Relaxed structures from a DFT study of the reaction C2H5* → C2H5(g) (desorption of a radical) at a surface N adatom on otherwise H-covered AlN(0001)-2×2 with N adatoms

They can include metastable forms and reference structures, such as a clean host or a free molecule. Learned potentials proposed many of the starting structures, and made any amorphous part.

A slab (Al48B3C2F9H19N51), relaxed in r2SCAN+rVV10 with the first 45 atoms held:
132
Lattice="10.7519 0 0 -5.3759 9.3114 0 0 0 27.5" pbc="T T F"
F 3.006 1.156 6
F 8.248 2.026 6
F -0.502 3.026 6
F -2.37 4.259 6
F 2.872 5.129 6
F 4.874 6.13 6
F 3.006 7.363 6
F -2.504 8.233 6
F -0.502 9.234 6
B 3.584 0 6.457
B -1.792 3.104 6.457
B 3.584 6.208 6.457
H 8.96 0 6.987
H 0.896 1.552 6.987
H 6.272 1.552 6.987
H 3.584 3.104 6.987
H 0.896 4.656 6.987
H 6.272 4.656 6.987
H -1.792 6.208 6.987
H -4.48 7.76 6.987
H 0.896 7.76 6.987
N 3.584 0 7.997
N 8.96 0 7.997
N 0.896 1.552 7.997
N 6.272 1.552 7.997
N -1.792 3.104 7.997
N 3.584 3.104 7.997
N 0.896 4.656 7.997
N 6.272 4.656 7.997
N -1.792 6.208 7.997
N 3.584 6.208 7.997
N -4.48 7.76 7.997
N 0.896 7.76 7.997
Al 1.792 0 8.585
Al 7.168 0 8.585
Al -0.896 1.552 8.585
Al 4.48 1.552 8.585
Al 1.792 3.104 8.585
Al 7.168 3.104 8.585
Al -0.896 4.656 8.585
Al 4.48 4.656 8.585
Al -3.584 6.208 8.585
Al 1.792 6.208 8.585
Al -0.896 7.76 8.585
Al 4.48 7.76 8.585
N 7.172 0.006 10.467
N 9.852 1.545 10.474
N 4.484 1.559 10.463
N 1.796 3.11 10.467
N 7.164 3.097 10.474
N 4.477 4.649 10.473
N -0.892 4.663 10.463
N -3.58 6.214 10.467
N 1.788 6.201 10.474
N -0.9 7.753 10.474
N 4.484 7.767 10.463
N -3.588 9.304 10.474
Al 3.59 0.012 11.084
Al 0.895 1.55 11.066
Al 6.257 1.553 11.104
Al -1.785 3.115 11.084
Al 3.593 3.092 11.102
Al 0.881 4.657 11.102
Al 6.271 4.654 11.066
Al -1.784 6.196 11.104
Al 3.591 6.219 11.083
Al 0.895 7.758 11.066
Al 6.257 7.761 11.104
Al 3.592 9.3 11.104
N 0.897 1.554 12.917
N 6.273 4.658 12.918
N 0.897 7.762 12.917
N 3.597 0.024 12.982
N 6.246 1.551 12.992
N -1.778 3.127 12.981
N 3.597 3.082 12.99
N 0.871 4.655 12.99
N -1.78 6.185 12.992
N 3.598 6.231 12.98
N 6.247 7.759 12.992
N 3.596 9.29 12.992
Al 1.787 0.013 13.543
Al -0.882 1.554 13.543
Al 1.786 3.093 13.545
Al 7.164 3.116 13.541
Al 4.493 4.658 13.542
Al 1.788 6.22 13.54
Al 7.161 6.196 13.549
Al -0.883 7.762 13.542
Al 1.785 9.3 13.549
Al 4.479 1.552 13.714
Al -0.896 4.655 13.713
Al 4.479 7.759 13.714
N 1.776 0.032 15.386
N -0.859 1.554 15.386
N 1.777 3.076 15.385
N 7.154 3.132 15.383
N 4.514 4.658 15.386
N 1.776 6.238 15.382
N 7.15 6.176 15.392
N -0.863 7.762 15.385
N 1.774 9.28 15.392
N 4.48 1.555 15.839
N -0.894 4.657 15.837
N 4.481 7.761 15.83
Al 0.898 1.556 16.017
Al 6.272 4.651 16.015
Al 0.894 7.756 16.016
Al 8.869 0.162 16.147
Al 6.459 1.553 16.15
Al 8.868 2.944 16.148
Al 1.089 4.657 16.147
Al 3.489 6.047 16.15
Al -1.884 6.37 16.149
Al -4.295 7.762 16.147
Al -1.885 9.152 16.15
Al 3.488 3.272 16.153
N 8.066 1.553 17.335
N -2.688 7.762 17.335
N 2.682 4.654 17.364
H 0.903 1.561 17.649
H 6.28 4.627 17.646
H 0.884 7.74 17.648
H 8.068 1.557 18.348
H -2.689 7.763 18.348
C 2.7 4.73 18.841
H 4.531 5.866 18.986
H 3.045 6.855 18.972
H 1.682 4.8 19.241
H 3.125 3.817 19.274
C 3.497 5.926 19.34
H 3.519 5.98 20.431

A slab (Al48B3C2F9H19N51), relaxed in r2SCAN+rVV10 with the first 45 atoms held:
132
Lattice="10.7519 0 0 -5.3759 9.3114 0 0 0 27.5" pbc="T T F"
F 3.006 1.156 6
F 8.248 2.026 6
F -0.502 3.026 6
F -2.37 4.259 6
F 2.872 5.129 6
F 4.874 6.13 6
F 3.006 7.363 6
F -2.504 8.233 6
F -0.502 9.234 6
B 3.584 0 6.457
B -1.792 3.104 6.457
B 3.584 6.208 6.457
H 8.96 0 6.987
H 0.896 1.552 6.987
H 6.272 1.552 6.987
H 3.584 3.104 6.987
H 0.896 4.656 6.987
H 6.272 4.656 6.987
H -1.792 6.208 6.987
H -4.48 7.76 6.987
H 0.896 7.76 6.987
N 3.584 0 7.997
N 8.96 0 7.997
N 0.896 1.552 7.997
N 6.272 1.552 7.997
N -1.792 3.104 7.997
N 3.584 3.104 7.997
N 0.896 4.656 7.997
N 6.272 4.656 7.997
N -1.792 6.208 7.997
N 3.584 6.208 7.997
N -4.48 7.76 7.997
N 0.896 7.76 7.997
Al 1.792 0 8.585
Al 7.168 0 8.585
Al -0.896 1.552 8.585
Al 4.48 1.552 8.585
Al 1.792 3.104 8.585
Al 7.168 3.104 8.585
Al -0.896 4.656 8.585
Al 4.48 4.656 8.585
Al -3.584 6.208 8.585
Al 1.792 6.208 8.585
Al -0.896 7.76 8.585
Al 4.48 7.76 8.585
N 7.172 0.006 10.467
N 9.852 1.545 10.474
N 4.484 1.559 10.463
N 1.796 3.11 10.467
N 7.164 3.097 10.474
N 4.477 4.649 10.473
N -0.892 4.663 10.463
N -3.58 6.214 10.467
N 1.788 6.201 10.474
N -0.9 7.753 10.474
N 4.484 7.767 10.463
N -3.588 9.304 10.474
Al 3.591 0.012 11.084
Al 0.895 1.55 11.066
Al 6.257 1.553 11.103
Al -1.785 3.115 11.084
Al 3.593 3.092 11.103
Al 0.881 4.657 11.102
Al 6.271 4.654 11.066
Al -1.784 6.196 11.104
Al 3.591 6.219 11.084
Al 0.895 7.758 11.066
Al 6.258 7.761 11.104
Al 3.592 9.3 11.104
N 0.898 1.554 12.917
N 6.274 4.657 12.918
N 0.897 7.762 12.918
N 3.598 0.024 12.982
N 6.246 1.551 12.992
N -1.777 3.127 12.981
N 3.597 3.082 12.99
N 0.871 4.656 12.99
N -1.78 6.185 12.992
N 3.598 6.231 12.98
N 6.247 7.759 12.992
N 3.596 9.29 12.992
Al 1.787 0.013 13.543
Al -0.882 1.554 13.542
Al 1.786 3.093 13.545
Al 7.164 3.116 13.541
Al 4.494 4.658 13.542
Al 1.788 6.22 13.54
Al 7.161 6.196 13.549
Al -0.883 7.762 13.542
Al 1.785 9.299 13.549
Al 4.479 1.552 13.713
Al -0.895 4.655 13.714
Al 4.48 7.759 13.714
N 1.776 0.033 15.386
N -0.859 1.554 15.386
N 1.777 3.077 15.386
N 7.154 3.132 15.383
N 4.515 4.658 15.385
N 1.776 6.238 15.383
N 7.15 6.176 15.392
N -0.863 7.762 15.385
N 1.774 9.28 15.392
N 4.48 1.555 15.838
N -0.894 4.657 15.838
N 4.481 7.761 15.828
Al 0.898 1.556 16.017
Al 6.273 4.651 16.015
Al 0.893 7.757 16.015
Al 8.869 0.162 16.146
Al 6.459 1.553 16.149
Al 8.869 2.943 16.148
Al 3.49 6.047 16.147
Al -1.884 6.37 16.149
Al -4.294 7.762 16.146
Al -1.885 9.152 16.149
Al 3.489 3.272 16.152
Al 1.089 4.657 16.151
N 8.066 1.553 17.334
N -2.688 7.762 17.335
N 2.684 4.654 17.364
H 0.901 1.56 17.649
H 6.277 4.626 17.646
H 0.879 7.743 17.647
H 8.067 1.555 18.348
H -2.689 7.763 18.348
C 2.73 4.739 18.839
H 4.526 5.931 18.933
H 3.009 6.875 18.947
H 3.195 3.845 19.27
H 1.718 4.778 19.261
C 3.498 5.965 19.312
H 3.547 6.029 20.402
